Relaxed structures: P21/m TaSe3(001) on P-3m1 CaZn2As2(0001)

2 cells of TaSe3(001) on 5 of CaZn2As2(0001), with [010] along [1-100]; the film is strained by +4.6% and +1.8% in the plane and −1.2% along its normal. The learned potential PET-MAD placed the film on the substrate, for up to three pairs of terminations. DFT then relaxed up to 6 Å on each side of the interface, with the rest of the substrate held and the rest of the film rigid, and the same atoms of each slab alone.

The interface (40 As, 20 Ca, 48 Se, 16 Ta and 40 Zn atoms), relaxed in r2SCAN+rVV10:
164
Lattice="0 7.1596 0 -10.3339 -3.5798 0 0 0 60.48" pbc="T T F"
Zn -8.267 -2.385 6.93
Zn -6.2 1.195 6.93
Zn -2.067 1.195 6.93
Zn -4.133 4.774 6.93
Zn 0 4.774 6.93
As -6.203 -1.193 7.303
As -8.27 2.387 7.303
As -4.136 2.387 7.303
As -0.003 2.387 7.303
As -2.07 5.967 7.303
Ca -10.332 -3.575 9.243
Ca -8.265 0.005 9.243
Ca -4.131 0.005 9.243
Ca -6.198 3.585 9.243
Ca -2.064 3.585 9.243
As -8.267 -2.386 11.044
As -6.2 1.194 11.044
As -2.067 1.194 11.044
As -4.134 4.773 11.044
As 0 4.773 11.044
Zn -6.2 -1.193 11.811
Zn -8.267 2.386 11.811
Zn -4.134 2.386 11.811
Zn 0 2.386 11.811
Zn -2.067 5.966 11.811
Zn -8.267 -2.387 13.625
Zn -6.2 1.193 13.625
Zn -2.067 1.193 13.625
Zn -4.134 4.773 13.625
Zn 0 4.773 13.625
As -6.2 -1.193 14.398
As -8.267 2.386 14.398
As -4.134 2.386 14.398
As 0 2.386 14.398
As -2.067 5.966 14.398
Ca -8.267 0 16.2
Ca -4.134 0 16.2
Ca 0 0 16.2
Ca -6.2 3.58 16.2
Ca -2.067 3.58 16.2
As -8.267 -2.387 18.002
As -6.2 1.193 18.002
As -2.067 1.193 18.002
As -4.134 4.773 18.002
As 0 4.773 18.002
Zn -6.2 -1.193 18.774
Zn -8.267 2.386 18.774
Zn -4.134 2.386 18.774
Zn 0 2.386 18.774
Zn -2.067 5.966 18.774
Zn -8.267 -2.387 20.588
Zn -6.2 1.193 20.588
Zn -2.067 1.193 20.588
Zn -4.134 4.773 20.588
Zn 0 4.773 20.588
As -6.2 -1.193 21.36
As -8.267 2.386 21.36
As -4.134 2.386 21.36
As 0 2.386 21.36
As -2.067 5.966 21.36
Ca -8.267 0 23.162
Ca -4.134 0 23.162
Ca 0 0 23.162
Ca -6.2 3.58 23.162
Ca -2.067 3.58 23.162
As -8.267 -2.387 24.964
As -6.2 1.193 24.964
As -2.067 1.193 24.964
As -4.134 4.773 24.964
As 0 4.773 24.964
Zn -6.2 -1.193 25.737
Zn -8.267 2.386 25.737
Zn -4.134 2.386 25.737
Zn 0 2.386 25.737
Zn -2.067 5.966 25.737
Zn -8.267 -2.387 27.551
Zn -6.2 1.193 27.551
Zn -2.067 1.193 27.551
Zn -4.134 4.773 27.551
Zn 0 4.773 27.551
As -6.199 -1.196 28.3
As -8.268 2.388 28.297
As -4.141 2.379 28.31
As -0.004 2.39 28.295
As -2.075 5.967 28.309
Ca -10.326 -3.55 30.134
Ca -8.247 0.006 30.135
Ca -2.093 3.549 30.136
Ca -4.168 -0.012 30.183
Ca -6.201 3.576 30.161
As -0.029 4.76 31.81
As -8.224 -2.374 31.89
As -6.236 1.189 32.055
As -2.053 1.197 32.075
As -4.16 4.776 32.083
Zn -2.063 5.949 32.429
Zn -4.157 2.369 32.519
Zn -10.282 -1.167 32.565
Zn -8.331 2.416 32.574
Zn -6.236 -1.186 32.748
Se -9.503 2.592 34.838
Se -9.68 -0.967 35.022
Se -6.431 -0.991 35.514
Se -6.395 2.609 35.583
Se -3.646 0.81 35.731
Se -3.624 4.381 35.746
Ta -8.245 -2.795 36.289
Ta -8.255 0.82 36.271
Ta -4.411 -0.979 37.481
Ta -4.41 2.594 37.504
Se -9.231 2.593 37.921
Se -9.184 -0.994 37.957
Se -2.525 0.807 38.122
Se -2.531 4.392 38.107
Se -6.262 0.803 38.232
Se -6.253 4.388 38.238
Se -4.517 -0.984 40.264
Se -4.517 2.596 40.264
Se -8.29 -0.979 40.393
Se -8.29 2.601 40.393
Se -1.603 0.823 40.609
Se -1.603 4.403 40.609
Ta -6.37 0.816 40.974
Ta -6.37 4.396 40.974
Ta -2.54 2.609 42.319
Ta -2.54 6.189 42.319
Se -7.233 -0.929 42.702
Se -7.233 2.651 42.702
Se -4.434 0.812 42.942
Se -4.434 4.392 42.942
Se -0.859 0.813 43.37
Se -0.859 4.393 43.37
Se -2.777 2.607 45.107
Se -2.777 6.187 45.107
Se -9.54 -0.98 45.54
Se -9.54 2.6 45.54
Se -6.738 0.77 45.776
Se -6.738 4.349 45.776
Ta -1.101 0.815 46.163
Ta -1.101 4.395 46.163
Ta -7.605 -0.972 47.504
Ta -7.605 2.608 47.504
Se -2.042 2.593 47.877
Se -2.042 6.173 47.877
Se -5.688 0.827 48.084
Se -5.688 4.407 48.084
Se -9.458 -2.764 48.216
Se -9.458 0.816 48.216
Se -7.678 -0.965 50.23
Se -7.678 2.615 50.23
Se -1.099 2.612 50.419
Se -1.099 6.192 50.419
Se -4.735 0.834 50.532
Se -4.735 4.414 50.532
Ta -9.522 -2.754 50.953
Ta -9.522 0.826 50.953
Ta -5.721 -0.956 52.2
Ta -5.721 2.624 52.2
Se -0.02 2.616 52.689
Se -0.02 6.196 52.689
Se -7.586 0.829 52.896
Se -7.586 4.408 52.896
Se -4.515 0.834 53.612
Se -4.515 4.414 53.612

The strained slab of P21/m TaSe3(001) alone (48 Se and 16 Ta atoms), relaxed in r2SCAN+rVV10:
64
Lattice="0 7.1596 0 -10.3339 -3.5798 0 0 0 32" pbc="T T F"
Se -9.381 -0.991 6.585
Se -9.381 2.589 6.585
Se -6.337 -0.987 7.34
Se -6.337 2.593 7.34
Se -3.643 0.804 7.538
Se -3.643 4.384 7.538
Ta -8.198 -2.777 8.017
Ta -8.198 0.802 8.017
Ta -4.391 -0.983 9.284
Ta -4.391 2.596 9.284
Se -9.186 -0.992 9.687
Se -9.186 2.588 9.687
Se -2.5 0.809 9.863
Se -2.5 4.389 9.863
Se -6.244 0.805 10.016
Se -6.244 4.385 10.016
Se -4.502 -0.984 12.032
Se -4.502 2.595 12.032
Se -8.275 -0.979 12.161
Se -8.275 2.601 12.161
Se -1.588 0.823 12.377
Se -1.588 4.403 12.377
Ta -6.355 0.816 12.742
Ta -6.355 4.396 12.742
Ta -2.525 2.609 14.087
Ta -2.525 6.188 14.087
Se -7.218 -0.929 14.47
Se -7.218 2.651 14.47
Se -4.419 0.812 14.71
Se -4.419 4.392 14.71
Se -0.845 0.813 15.138
Se -0.845 4.393 15.138
Se -2.762 2.607 16.875
Se -2.762 6.187 16.875
Se -9.525 -0.98 17.308
Se -9.525 2.6 17.308
Se -6.723 0.769 17.544
Se -6.723 4.349 17.544
Ta -1.086 0.815 17.931
Ta -1.086 4.395 17.931
Ta -7.59 -0.972 19.272
Ta -7.59 2.608 19.272
Se -2.027 2.593 19.645
Se -2.027 6.173 19.645
Se -5.673 0.827 19.852
Se -5.673 4.406 19.852
Se -9.443 -2.764 19.984
Se -9.443 0.816 19.984
Se -7.663 -0.965 21.997
Se -7.663 2.615 21.997
Se -1.084 2.612 22.187
Se -1.084 6.192 22.187
Se -4.721 0.834 22.299
Se -4.721 4.414 22.299
Ta -9.507 -2.754 22.721
Ta -9.507 0.826 22.721
Ta -5.707 -0.956 23.968
Ta -5.707 2.624 23.968
Se -0.005 2.616 24.456
Se -0.005 6.195 24.456
Se -7.571 0.829 24.664
Se -7.571 4.408 24.664
Se -4.5 0.834 25.38
Se -4.5 4.414 25.38
